Relaxed structures from a DFT study of an O vacancy holding one H in amorphous InGaZnO4

They can include metastable forms and reference structures, such as a clean host or a free molecule. Learned potentials proposed many of the starting structures, and made any amorphous part.

A periodic cell (Ga24HIn24O95Zn24, charge +1), relaxed in r2SCAN:
168
Lattice="12.9342 0 0 0 12.9342 0 0 0 12.9342" pbc="T T T"
O 1.052 1.45 0.046
O 11.541 8.538 0.148
O 5.369 11.243 0.141
O 0.362 11.298 0.145
O 12.005 3.234 0.185
O 1.945 4.457 0.235
In 7.753 8.705 0.289
In 10.136 11.815 0.27
In 10.193 4.093 0.677
O 8.213 5.278 0.837
O 8.781 2.558 0.949
Zn 3.806 3.858 0.868
O 10.902 6.064 0.903
O 0.95 7.03 0.921
Zn 7.069 3.651 1.094
O 2.598 9.569 1.095
Zn 7.02 11.456 1.171
In 4.646 9.821 1.439
O 10.947 0.323 1.456
Zn 12.164 1.862 1.541
O 4.547 7.524 1.484
Zn 2.178 1.371 1.602
Ga 1.55 11.017 1.552
O 2.739 12.434 1.7
Ga 10.815 8.82 1.828
O 9.093 8.111 1.898
O 6.682 9.541 1.941
Zn 12.482 6.265 1.979
In 2.491 7.681 2.027
O 7.912 12.764 2.127
Ga 8.734 6.335 2.245
O 5.589 4.002 2.311
O 10.495 10.589 2.279
O 3.046 2.857 2.532
In 9.372 1.336 2.658
O 10.759 3.001 2.681
O 0.424 0.899 2.758
In 5.193 5.973 2.92
Zn 11.923 12.219 2.896
O 5.229 0.564 3.045
O 11.896 7.941 3.125
O 0.481 10.882 3.052
O 3.006 5.959 3.214
Ga 3.739 12.436 3.245
Zn 4.892 2.471 3.297
O 0.058 4.987 3.288
O 7.141 6.641 3.277
O 4.306 10.695 3.355
Zn 7.245 8.715 3.647
Ga 6.904 0.011 3.724
In 1.886 4.161 3.658
O 9.625 5.78 3.783
O 2.47 8.682 3.912
O 10.37 12.885 4.112
O 7.796 1.585 4.15
In 11.32 4.198 4.272
In 0.37 9.208 4.266
In 9.608 10.876 4.378
O 7.423 11.219 4.389
Ga 0.965 0.957 4.49
O 2.778 0.371 4.6
Ga 3.959 9.514 4.804
Zn 7.888 5.604 4.904
In 10.596 7.541 4.882
O 8.882 8.813 4.886
O 0.976 2.737 4.955
O 5.726 8.827 4.987
O 5.047 5.98 5.088
Zn 2.651 6.77 5.059
O 11.489 9.682 5.192
O 5.013 2.756 5.275
O 12.784 0.054 5.628
O 2.63 4.777 5.734
O 11.411 5.779 5.679
O 6.03 0.019 5.75
Ga 6.237 10.996 5.83
O 10.988 2.864 5.887
Ga 4.48 4.441 5.93
O 0.977 7.883 5.906
O 8.017 4.04 6.031
O 4.318 10.921 6.026
In 10.745 0.641 6.136
In 7.079 2.076 6.058
In 4.11 0.818 6.201
Ga 5.475 7.435 6.288
O 3.568 8.049 6.287
O 7.331 6.767 6.351
O 9.974 11.471 6.444
Zn 8.192 8.477 6.783
In 1.359 3.278 6.905
Ga 9.586 3.533 6.884
In 12.767 6.493 7.038
O 8.94 1.732 7.108
Ga 11.215 9.975 7.058
O 11.056 7.969 7.168
O 7.187 10.15 7.201
Zn 0.758 12.304 7.151
O 2.717 12.497 7.446
O 3.236 2.388 7.533
Ga 2.116 8.366 7.46
O 5.325 4.574 7.576
H 4.739 9.562 7.83
O 5.84 1.676 7.871
O 0.335 4.685 7.927
Ga 3.735 10.94 7.904
O 12.632 10.875 7.88
Zn 8.644 11.286 7.859
O 0.665 1.553 8.006
O 5.583 7.42 8.179
Ga 4.77 3.064 8.429
O 9.762 4.73 8.351
In 7.024 5.919 8.358
Zn 10.195 6.654 8.412
O 10.945 0.501 8.491
O 1.124 7.27 8.52
O 8.51 7.61 8.602
O 2.462 9.751 8.593
O 10.144 10.216 8.743
Zn 2.356 0.962 8.779
Zn 9.109 1.174 9.005
Zn 6.036 0.203 9.066
In 5.946 9.293 9.125
O 7.932 12.573 9.075
O 4.883 11.618 9.196
Ga 12.285 1.565 9.305
In 11.552 11.605 9.573
Zn 0.304 4.53 9.83
O 11.743 3.186 9.921
Ga 10.038 3.934 10.075
Zn 0.042 7.569 10.066
In 9.397 8.826 10.146
O 4.495 3.277 10.188
O 11.045 7.373 10.194
O 12.861 0.11 10.348
O 8.893 2.554 10.268
O 7.145 5.173 10.252
O 7.582 9.868 10.251
O 2.936 0.788 10.521
O 1.471 3.221 10.743
In 2.679 9.221 10.837
O 4.741 9.476 10.869
O 0.626 9.165 10.951
Ga 3.126 2.5 11.135
In 7.811 11.759 11.06
O 5.955 12.849 11.137
O 0.255 5.937 11.189
Zn 5.876 4.159 11.263
Ga 4.666 11.376 11.255
O 9.963 5.052 11.539
O 11.008 10.755 11.45
O 2.836 11.221 11.526
In 1.443 12.734 11.747
O 9.191 0.14 11.803
Zn 7.941 6.03 11.792
O 3.052 7.254 11.851
O 9.104 7.692 11.917
Zn 8.446 1.896 12.048
Ga 10.792 6.79 12.075
Ga 12.472 9.864 12.223
Zn 5.408 1.266 12.349
O 6.65 2.706 12.346
O 6.465 7.404 12.264
Ga 0.731 3.22 12.45
Ga 1.63 6.12 12.395
Ga 4.759 6.882 12.58
O 4.85 5.067 12.686
O 3.793 2.128 12.827
O 8.379 10.668 12.853

A periodic cell (Ga24HIn24O95Zn24, charge +1), relaxed in HSE06:
168
Lattice="12.9342 0 0 0 12.9342 0 0 0 12.9342" pbc="T T T"
O 1.064 1.448 0.048
O 5.368 11.217 0.135
O 0.397 11.296 0.148
O 11.995 3.215 0.178
O 1.945 4.455 0.209
O 11.533 8.569 0.158
In 10.127 11.83 0.233
In 7.773 8.702 0.303
In 10.196 4.096 0.656
O 8.23 5.279 0.838
O 8.787 2.57 0.943
Zn 3.79 3.848 0.864
O 10.933 6.05 0.866
O 0.984 7.018 0.929
Zn 7.066 3.662 1.082
O 2.619 9.567 1.114
Zn 7.033 11.436 1.142
In 4.663 9.81 1.44
O 10.918 0.304 1.454
Zn 12.132 1.852 1.542
O 4.551 7.521 1.509
Zn 2.148 1.361 1.629
Ga 1.562 11.007 1.56
O 2.735 12.433 1.724
Ga 10.812 8.827 1.838
O 9.103 8.082 1.883
O 6.7 9.54 1.945
Zn 12.497 6.262 1.969
In 2.503 7.686 2.038
O 7.881 12.801 2.076
O 5.593 3.994 2.326
Ga 8.72 6.323 2.26
O 10.463 10.578 2.319
O 3.033 2.857 2.543
In 9.364 1.346 2.654
O 10.736 3.001 2.68
O 0.393 0.897 2.765
In 5.181 5.955 2.93
Zn 11.891 12.189 2.884
O 0.47 10.86 3.043
O 11.894 7.938 3.124
O 5.207 0.553 3.174
O 2.997 5.955 3.219
Zn 4.877 2.483 3.324
O 0.051 4.938 3.256
O 7.13 6.609 3.274
O 4.306 10.674 3.338
Ga 3.726 12.403 3.262
Zn 7.22 8.67 3.647
Ga 6.928 0.026 3.665
In 1.88 4.158 3.671
O 9.616 5.783 3.796
O 2.463 8.685 3.912
O 10.334 12.876 4.113
O 7.785 1.567 4.181
In 11.299 4.216 4.252
In 0.366 9.198 4.262
In 9.589 10.872 4.402
Ga 0.932 0.953 4.49
O 7.389 11.311 4.45
O 2.733 0.33 4.593
Ga 3.979 9.496 4.789
Zn 7.874 5.579 4.92
In 10.601 7.554 4.881
O 5.694 8.742 4.938
O 8.876 8.818 4.872
O 1.036 2.714 4.978
O 5.046 5.945 5.079
Zn 2.643 6.769 5.057
O 11.496 9.659 5.2
O 4.997 2.744 5.306
O 12.749 0.071 5.636
O 11.45 5.807 5.636
O 2.628 4.765 5.732
O 10.98 2.878 5.846
Ga 4.468 4.431 5.942
O 0.98 7.884 5.897
Ga 6.224 11.106 5.9
O 5.973 0.071 6.013
O 8.018 4.007 6.036
O 4.322 10.911 5.995
In 10.726 0.643 6.12
In 7.079 2.054 6.108
In 4.035 0.826 6.159
Ga 5.452 7.41 6.274
O 3.56 8.032 6.288
O 7.307 6.746 6.36
O 9.984 11.447 6.448
Zn 8.148 8.469 6.761
In 1.399 3.267 6.916
Ga 9.594 3.52 6.873
In 12.777 6.49 7.019
O 8.989 1.706 7.085
Ga 11.22 9.955 7.064
Zn 0.729 12.306 7.147
O 11.053 7.953 7.166
O 7.187 10.161 7.184
O 2.689 12.484 7.42
O 3.3 2.353 7.544
Ga 2.117 8.362 7.457
O 5.272 4.631 7.592
H 4.756 9.588 7.781
O 0.388 4.696 7.902
O 12.627 10.864 7.883
Ga 3.729 10.951 7.885
Zn 8.661 11.26 7.876
O 0.696 1.564 8.012
O 6.067 1.858 8.041
O 5.577 7.461 8.165
O 9.812 4.705 8.336
In 6.97 5.95 8.377
Zn 10.186 6.637 8.401
O 10.969 0.494 8.502
Ga 4.811 3.095 8.454
O 1.095 7.291 8.502
O 8.502 7.589 8.583
O 2.482 9.742 8.584
Zn 2.38 0.933 8.78
O 10.161 10.2 8.764
Zn 6.057 0.22 9.009
Zn 9.116 1.172 8.994
In 5.926 9.326 9.1
O 7.951 12.564 9.071
O 4.872 11.665 9.156
Ga 12.31 1.561 9.303
In 11.563 11.607 9.569
Zn 0.345 4.526 9.808
O 11.772 3.186 9.903
Ga 10.074 3.927 10.064
Zn 0.04 7.576 10.072
In 9.366 8.795 10.112
O 4.437 3.34 10.19
O 11.037 7.374 10.201
O 7.582 9.875 10.204
O 12.893 0.099 10.33
O 8.942 2.548 10.267
O 7.107 5.203 10.254
O 2.939 0.792 10.53
O 1.453 3.194 10.749
In 2.685 9.235 10.833
O 4.736 9.508 10.828
O 0.643 9.156 10.975
In 7.796 11.751 11.038
Ga 3.112 2.504 11.136
O 5.952 12.828 11.132
O 0.308 5.939 11.157
Ga 4.66 11.389 11.246
Zn 5.84 4.172 11.264
O 9.961 5.05 11.523
O 11.056 10.814 11.466
O 2.837 11.229 11.515
In 1.448 12.74 11.747
O 9.143 0.132 11.807
Zn 7.929 6.039 11.792
O 3.076 7.27 11.859
O 9.094 7.701 11.9
Zn 8.449 1.911 12.036
Ga 10.769 6.793 12.065
Ga 12.486 9.876 12.231
Zn 5.419 1.283 12.309
O 6.653 2.722 12.33
O 6.464 7.426 12.296
Ga 1.65 6.128 12.385
Ga 0.723 3.214 12.452
Ga 4.766 6.886 12.605
O 4.864 5.08 12.725
O 3.807 2.136 12.811
O 8.39 10.654 12.83
